Relaxed structures from a DFT study of Al(CH3CH(CH2)CH3)(hfac) adsorbed on Al-terminated θ-CuAl2(001)

They can include metastable forms and reference structures, such as a clean host or a free molecule. Learned potentials proposed many of the starting structures, and made any amorphous part.

A slab (Al81C9Cu30F6H10O2), relaxed in rev-vdW-DF2 with the first 60 atoms held:
138
Lattice="13.5152 0 0 0 13.5152 0 0 0 27.5" pbc="T T F"
Al 2.275 0.068 6
Al 5.474 0.428 6
Al 13.447 2.275 6
Al 3.131 2.635 6
Al 7.681 2.771 6
Al 10.88 3.131 6
Al 5.338 4.978 6
Al 8.537 5.338 6
Al 13.087 5.474 6
Al 2.771 5.834 6
Al 10.744 7.681 6
Al 0.428 8.041 6
Al 4.978 8.177 6
Al 8.177 8.537 6
Al 2.635 10.384 6
Al 5.834 10.744 6
Al 10.384 10.88 6
Al 0.068 11.24 6
Al 8.041 13.087 6
Al 11.24 13.447 6
Cu 0 0 7.218
Cu 9.461 1.352 7.218
Cu 5.406 2.703 7.218
Cu 1.352 4.055 7.218
Cu 10.812 5.406 7.218
Cu 6.758 6.758 7.218
Cu 2.703 8.109 7.218
Cu 12.164 9.461 7.218
Cu 8.109 10.812 7.218
Cu 4.055 12.164 7.218
Al 3.987 0.924 8.435
Al 7.186 1.284 8.435
Al 11.736 1.419 8.435
Al 1.419 1.779 8.435
Al 9.393 3.627 8.435
Al 12.591 3.987 8.435
Al 3.627 4.122 8.435
Al 6.826 4.482 8.435
Al 1.284 6.33 8.435
Al 4.482 6.69 8.435
Al 9.033 6.826 8.435
Al 12.232 7.186 8.435
Al 6.69 9.033 8.435
Al 9.889 9.393 8.435
Al 0.924 9.529 8.435
Al 4.122 9.889 8.435
Al 12.096 11.736 8.435
Al 1.779 12.096 8.435
Al 6.33 12.232 8.435
Al 9.529 12.591 8.435
Cu 0 0 9.653
Cu 9.461 1.352 9.653
Cu 5.406 2.703 9.653
Cu 1.352 4.055 9.653
Cu 10.812 5.406 9.653
Cu 6.758 6.758 9.653
Cu 2.703 8.109 9.653
Cu 12.164 9.461 9.653
Cu 8.109 10.812 9.653
Cu 4.055 12.164 9.653
Al 2.278 0.093 10.813
Al 5.505 0.419 10.804
Al 13.426 2.293 10.821
Al 3.126 2.626 10.817
Al 7.706 2.829 10.763
Al 10.899 3.132 10.841
Al 5.342 4.994 10.8
Al 13.098 5.509 10.761
Al 2.811 5.835 10.805
Al 10.706 7.68 10.768
Al 0.414 8.038 10.792
Al 4.996 8.191 10.811
Al 8.19 8.522 10.785
Al 2.609 10.394 10.814
Al 5.838 10.727 10.822
Al 0.069 11.24 10.818
Al 8.04 13.091 10.813
Al 11.239 13.444 10.836
Al 8.568 5.363 10.87
Al 10.379 10.879 10.863
Cu 0 0.025 12.133
Cu 9.475 1.367 12.116
Cu 5.402 2.696 12.106
Cu 1.374 4.072 12.131
Cu 10.838 5.378 12.085
Cu 2.711 8.122 12.125
Cu 12.116 9.467 12.137
Cu 4.06 12.164 12.126
Cu 6.825 6.761 12.16
Cu 8.133 10.781 12.154
Al 6.869 4.444 13.002
Al 1.211 6.403 13.012
Al 9.761 9.032 13.042
Al 3.97 0.929 13.09
Al 7.201 1.29 13.073
Al 11.81 1.59 13.051
Al 1.49 1.778 13.085
Al 9.348 3.601 13.141
Al 3.676 4.195 13.076
Al 4.508 6.678 13.093
Al 12.211 7.201 13.055
Al 6.658 9.029 13.1
Al 0.899 9.556 13.093
Al 4.181 9.878 13.077
Al 12.054 11.77 13.1
Al 1.757 12.039 13.072
Al 6.371 12.306 13.075
Al 9.567 12.593 13.102
Al 12.748 4.314 13.261
Al 9.064 6.451 13.506
O 9.817 3.885 14.952
O 12.477 4.377 15.178
Al 11.345 2.882 15.342
C 9.581 5.277 15.333
H 8.99 1.274 15.754
C 12.054 5.526 15.835
F 7.331 4.658 15.926
C 10.766 5.924 15.918
F 0.833 6.157 16.063
C 8.458 5.283 16.363
H 10.572 6.824 16.505
H 10.993 13.498 16.465
C 13.135 6.149 16.681
F 8.114 6.559 16.684
C 9.091 0.919 16.796
H 8.511 13.502 16.88
F 12.84 7.423 17.026
C 11.361 2.014 17.101
C 10.557 0.704 17.185
H 8.619 1.674 17.447
H 12.413 1.834 17.388
F 8.797 4.658 17.529
H 10.962 2.741 17.836
F 13.309 5.443 17.833
C 10.653 0.083 18.582
H 10.114 12.639 18.634
H 11.7 13.418 18.866
H 10.213 0.759 19.333

A slab (Al81C9Cu30F6H10O2), relaxed in rev-vdW-DF2 with the first 60 atoms held:
138
Lattice="13.5152 0 0 0 13.5152 0 0 0 27.5" pbc="T T F"
Al 2.275 0.068 6
Al 5.474 0.428 6
Al 13.447 2.275 6
Al 3.131 2.635 6
Al 7.681 2.771 6
Al 10.88 3.131 6
Al 5.338 4.978 6
Al 8.537 5.338 6
Al 13.087 5.474 6
Al 2.771 5.834 6
Al 10.744 7.681 6
Al 0.428 8.041 6
Al 4.978 8.177 6
Al 8.177 8.537 6
Al 2.635 10.384 6
Al 5.834 10.744 6
Al 10.384 10.88 6
Al 0.068 11.24 6
Al 8.041 13.087 6
Al 11.24 13.447 6
Cu 0 0 7.218
Cu 9.461 1.352 7.218
Cu 5.406 2.703 7.218
Cu 1.352 4.055 7.218
Cu 10.812 5.406 7.218
Cu 6.758 6.758 7.218
Cu 2.703 8.109 7.218
Cu 12.164 9.461 7.218
Cu 8.109 10.812 7.218
Cu 4.055 12.164 7.218
Al 3.987 0.924 8.435
Al 7.186 1.284 8.435
Al 11.736 1.419 8.435
Al 1.419 1.779 8.435
Al 9.393 3.627 8.435
Al 12.591 3.987 8.435
Al 3.627 4.122 8.435
Al 6.826 4.482 8.435
Al 1.284 6.33 8.435
Al 4.482 6.69 8.435
Al 9.033 6.826 8.435
Al 12.232 7.186 8.435
Al 6.69 9.033 8.435
Al 9.889 9.393 8.435
Al 0.924 9.529 8.435
Al 4.122 9.889 8.435
Al 12.096 11.736 8.435
Al 1.779 12.096 8.435
Al 6.33 12.232 8.435
Al 9.529 12.591 8.435
Cu 0 0 9.653
Cu 9.461 1.352 9.653
Cu 5.406 2.703 9.653
Cu 1.352 4.055 9.653
Cu 10.812 5.406 9.653
Cu 6.758 6.758 9.653
Cu 2.703 8.109 9.653
Cu 12.164 9.461 9.653
Cu 8.109 10.812 9.653
Cu 4.055 12.164 9.653
Al 2.289 0.109 10.803
Al 5.496 0.435 10.817
Al 13.432 2.297 10.808
Al 3.137 2.655 10.846
Al 7.696 2.828 10.763
Al 10.897 3.137 10.803
Al 5.327 4.989 10.839
Al 13.089 5.494 10.815
Al 2.798 5.841 10.816
Al 10.723 7.673 10.785
Al 0.41 8.034 10.82
Al 4.993 8.216 10.755
Al 8.204 8.509 10.764
Al 2.602 10.406 10.804
Al 5.842 10.742 10.801
Al 0.066 11.234 10.809
Al 8.026 13.088 10.811
Al 11.235 13.411 10.801
Al 8.525 5.37 10.869
Al 10.379 10.857 10.867
Cu 0.006 0.013 12.116
Cu 9.474 1.329 12.107
Cu 5.408 2.724 12.124
Cu 1.367 4.086 12.138
Cu 6.719 6.746 12.084
Cu 2.688 8.145 12.13
Cu 8.136 10.789 12.137
Cu 4.064 12.186 12.128
Cu 10.762 5.435 12.164
Cu 12.105 9.444 12.15
Al 9.321 3.604 12.999
Al 3.68 4.335 13.041
Al 9.757 9.016 13.036
Al 4.229 9.913 13.01
Al 3.945 0.955 13.091
Al 7.193 1.294 13.08
Al 11.761 1.481 13.069
Al 1.462 1.786 13.08
Al 12.578 3.974 13.091
Al 1.217 6.375 13.081
Al 12.239 7.172 13.111
Al 6.714 9.021 13.052
Al 0.884 9.59 13.09
Al 12.075 11.755 13.097
Al 1.765 12.059 13.074
Al 6.374 12.299 13.085
Al 9.585 12.572 13.09
Al 6.837 4.441 13.153
Al 4.558 7.069 13.259
Al 8.774 6.534 13.509
O 6.626 4.943 14.969
O 4.819 6.963 15.166
Al 4.801 5.084 15.35
C 7.659 5.912 15.342
H 2.123 3.51 15.672
C 5.849 7.622 15.82
F 9.088 4.068 15.936
C 7.112 7.151 15.916
H 2.153 6.051 16.078
F 4.371 9.482 16.062
C 8.558 5.242 16.373
H 7.813 7.75 16.501
F 9.597 6.057 16.699
C 5.379 8.788 16.654
C 2.071 3.37 16.767
F 6.38 9.657 16.923
H 2.526 2.394 16.998
H 1.005 3.326 17.043
C 4.293 4.528 17.169
C 2.124 5.853 17.168
H 4.743 3.541 17.379
C 2.788 4.511 17.491
F 7.906 4.945 17.534
H 1.065 5.86 17.468
H 2.631 6.691 17.669
H 4.816 5.244 17.834
F 4.884 8.36 17.851
H 2.673 4.338 18.578

A slab (Al81C9Cu30F6H10O2), relaxed in rev-vdW-DF2 with the first 60 atoms held:
138
Lattice="13.5152 0 0 0 13.5152 0 0 0 27.5" pbc="T T F"
Al 2.275 0.068 6
Al 5.474 0.428 6
Al 13.447 2.275 6
Al 3.131 2.635 6
Al 7.681 2.771 6
Al 10.88 3.131 6
Al 5.338 4.978 6
Al 8.537 5.338 6
Al 13.087 5.474 6
Al 2.771 5.834 6
Al 10.744 7.681 6
Al 0.428 8.041 6
Al 4.978 8.177 6
Al 8.177 8.537 6
Al 2.635 10.384 6
Al 5.834 10.744 6
Al 10.384 10.88 6
Al 0.068 11.24 6
Al 8.041 13.087 6
Al 11.24 13.447 6
Cu 0 0 7.218
Cu 9.461 1.352 7.218
Cu 5.406 2.703 7.218
Cu 1.352 4.055 7.218
Cu 10.812 5.406 7.218
Cu 6.758 6.758 7.218
Cu 2.703 8.109 7.218
Cu 12.164 9.461 7.218
Cu 8.109 10.812 7.218
Cu 4.055 12.164 7.218
Al 3.987 0.924 8.435
Al 7.186 1.284 8.435
Al 11.736 1.419 8.435
Al 1.419 1.779 8.435
Al 9.393 3.627 8.435
Al 12.591 3.987 8.435
Al 3.627 4.122 8.435
Al 6.826 4.482 8.435
Al 1.284 6.33 8.435
Al 4.482 6.69 8.435
Al 9.033 6.826 8.435
Al 12.232 7.186 8.435
Al 6.69 9.033 8.435
Al 9.889 9.393 8.435
Al 0.924 9.529 8.435
Al 4.122 9.889 8.435
Al 12.096 11.736 8.435
Al 1.779 12.096 8.435
Al 6.33 12.232 8.435
Al 9.529 12.591 8.435
Cu 0 0 9.653
Cu 9.461 1.352 9.653
Cu 5.406 2.703 9.653
Cu 1.352 4.055 9.653
Cu 10.812 5.406 9.653
Cu 6.758 6.758 9.653
Cu 2.703 8.109 9.653
Cu 12.164 9.461 9.653
Cu 8.109 10.812 9.653
Cu 4.055 12.164 9.653
Al 2.287 0.113 10.778
Al 5.469 0.413 10.842
Al 13.409 2.297 10.79
Al 3.117 2.646 10.814
Al 7.679 2.789 10.806
Al 10.886 3.135 10.818
Al 5.319 4.978 10.802
Al 8.538 5.315 10.808
Al 13.095 5.509 10.818
Al 2.796 5.835 10.809
Al 10.728 7.691 10.805
Al 0.433 8.043 10.787
Al 5.003 8.188 10.78
Al 8.204 8.525 10.77
Al 5.827 10.716 10.818
Al 10.39 10.91 10.783
Al 0.098 11.197 10.785
Al 8.019 13.106 10.788
Al 11.213 13.442 10.786
Al 2.647 10.365 10.923
Cu 13.457 0.021 12.088
Cu 9.444 1.377 12.108
Cu 5.393 2.701 12.128
Cu 1.343 4.068 12.126
Cu 10.818 5.411 12.136
Cu 6.782 6.724 12.091
Cu 12.166 9.481 12.12
Cu 8.14 10.824 12.084
Cu 2.719 8.124 12.152
Cu 4.037 12.126 12.266
Al 1.589 12.015 12.894
Al 11.96 11.783 12.999
Al 3.841 1.014 13.051
Al 7.17 1.256 13.076
Al 11.704 1.442 13.1
Al 1.353 1.784 13.099
Al 9.331 3.652 13.087
Al 12.572 3.914 13.081
Al 3.638 4.187 13.096
Al 6.84 4.469 13.097
Al 1.256 6.331 13.078
Al 4.513 6.649 13.069
Al 9.054 6.887 13.072
Al 12.247 7.18 13.077
Al 6.854 8.974 13.089
Al 9.883 9.38 13.077
Al 4.364 9.698 13.118
Al 6.42 12.275 13.062
Al 9.504 12.627 13.107
Al 0.766 9.13 13.328
O 1.819 11.488 14.675
Al 3.661 11.971 14.774
O 4.149 10.169 14.983
C 1.204 10.23 15.125
F 12.686 11.507 15.39
H 5.657 0.706 15.697
C 2.1 9.385 15.938
C 3.439 9.378 15.864
H 6.487 11.857 15.939
F 5.137 7.719 16.019
C 0.022 10.612 16.001
F 12.799 9.524 16.328
H 3.229 0.3 16.429
C 4.002 13.025 16.403
C 5.395 0.127 16.608
H 1.621 8.708 16.647
C 4.316 8.537 16.747
C 6.46 12.56 16.792
H 7.466 12.997 16.891
F 0.389 11.216 17.16
H 3.768 12.351 17.254
F 5.134 9.309 17.509
H 4.679 1.915 17.637
F 3.598 7.749 17.576
H 6.253 11.963 17.695
C 5.41 1.105 17.786
H 6.404 1.563 17.914
H 5.152 0.586 18.723

A slab (Al81C9Cu30F6H10O2), relaxed in rev-vdW-DF2 with the first 60 atoms held:
138
Lattice="13.5152 0 0 0 13.5152 0 0 0 27.5" pbc="T T F"
Al 2.275 0.068 6
Al 5.474 0.428 6
Al 13.447 2.275 6
Al 3.131 2.635 6
Al 7.681 2.771 6
Al 10.88 3.131 6
Al 5.338 4.978 6
Al 8.537 5.338 6
Al 13.087 5.474 6
Al 2.771 5.834 6
Al 10.744 7.681 6
Al 0.428 8.041 6
Al 4.978 8.177 6
Al 8.177 8.537 6
Al 2.635 10.384 6
Al 5.834 10.744 6
Al 10.384 10.88 6
Al 0.068 11.24 6
Al 8.041 13.087 6
Al 11.24 13.447 6
Cu 0 0 7.218
Cu 9.461 1.352 7.218
Cu 5.406 2.703 7.218
Cu 1.352 4.055 7.218
Cu 10.812 5.406 7.218
Cu 6.758 6.758 7.218
Cu 2.703 8.109 7.218
Cu 12.164 9.461 7.218
Cu 8.109 10.812 7.218
Cu 4.055 12.164 7.218
Al 3.987 0.924 8.435
Al 7.186 1.284 8.435
Al 11.736 1.419 8.435
Al 1.419 1.779 8.435
Al 9.393 3.627 8.435
Al 12.591 3.987 8.435
Al 3.627 4.122 8.435
Al 6.826 4.482 8.435
Al 1.284 6.33 8.435
Al 4.482 6.69 8.435
Al 9.033 6.826 8.435
Al 12.232 7.186 8.435
Al 6.69 9.033 8.435
Al 9.889 9.393 8.435
Al 0.924 9.529 8.435
Al 4.122 9.889 8.435
Al 12.096 11.736 8.435
Al 1.779 12.096 8.435
Al 6.33 12.232 8.435
Al 9.529 12.591 8.435
Cu 0 0 9.653
Cu 9.461 1.352 9.653
Cu 5.406 2.703 9.653
Cu 1.352 4.055 9.653
Cu 10.812 5.406 9.653
Cu 6.758 6.758 9.653
Cu 2.703 8.109 9.653
Cu 12.164 9.461 9.653
Cu 8.109 10.812 9.653
Cu 4.055 12.164 9.653
Al 2.271 0.047 10.845
Al 5.487 0.407 10.811
Al 13.424 2.269 10.814
Al 3.118 2.594 10.806
Al 7.686 2.808 10.801
Al 10.895 3.131 10.811
Al 5.339 4.983 10.809
Al 13.079 5.476 10.803
Al 2.803 5.813 10.804
Al 10.719 7.709 10.765
Al 0.414 8.002 10.757
Al 4.995 8.184 10.82
Al 8.199 8.544 10.784
Al 2.61 10.378 10.82
Al 5.831 10.723 10.816
Al 0.082 11.228 10.84
Al 8.023 13.083 10.8
Al 11.224 13.389 10.761
Al 8.543 5.36 10.866
Al 10.396 10.845 10.871
Cu 9.446 1.374 12.105
Cu 5.397 2.689 12.118
Cu 1.341 4.032 12.129
Cu 10.786 5.429 12.138
Cu 6.816 6.772 12.149
Cu 2.717 8.074 12.13
Cu 12.205 9.471 12.084
Cu 4.044 12.131 12.138
Cu 13.513 13.495 12.121
Cu 8.159 10.781 12.164
Al 1.178 6.306 13.013
Al 9.163 7.198 13.036
Al 1.734 11.895 13.046
Al 9.594 12.615 12.998
Al 3.946 0.91 13.093
Al 7.162 1.227 13.07
Al 11.725 1.409 13.075
Al 1.464 1.746 13.086
Al 9.339 3.645 13.091
Al 12.546 3.918 13.087
Al 3.64 4.161 13.075
Al 6.848 4.461 13.096
Al 4.521 6.629 13.089
Al 12.208 7.197 13.054
Al 6.681 9.044 13.108
Al 4.186 9.842 13.086
Al 12.078 11.779 13.142
Al 6.349 12.249 13.087
Al 0.851 9.153 13.266
Al 10.146 9.677 13.508
O 12.286 11.274 14.956
O 0.595 9.275 15.182
C 11.258 10.305 15.337
Al 0.594 11.15 15.34
H 13.32 0.377 15.724
C 13.082 8.616 15.843
C 11.814 9.075 15.925
F 9.828 12.151 15.924
F 1.014 6.728 16.068
H 2.198 0.089 16.352
C 10.36 10.979 16.366
H 11.116 8.476 16.514
C 0.157 0.625 16.742
C 0.053 7.465 16.687
F 9.322 10.165 16.699
H 0.327 1.713 16.772
F 12.564 6.628 17.032
C 1.177 11.843 17.08
C 1.425 13.364 17.11
H 12.852 0.389 17.44
H 2.096 11.303 17.372
F 11.013 11.285 17.525
F 0.618 7.922 17.84
H 0.411 11.578 17.835
C 1.954 0.302 18.473
H 2.167 1.383 18.482
H 2.88 13.285 18.737
H 1.212 0.096 19.261
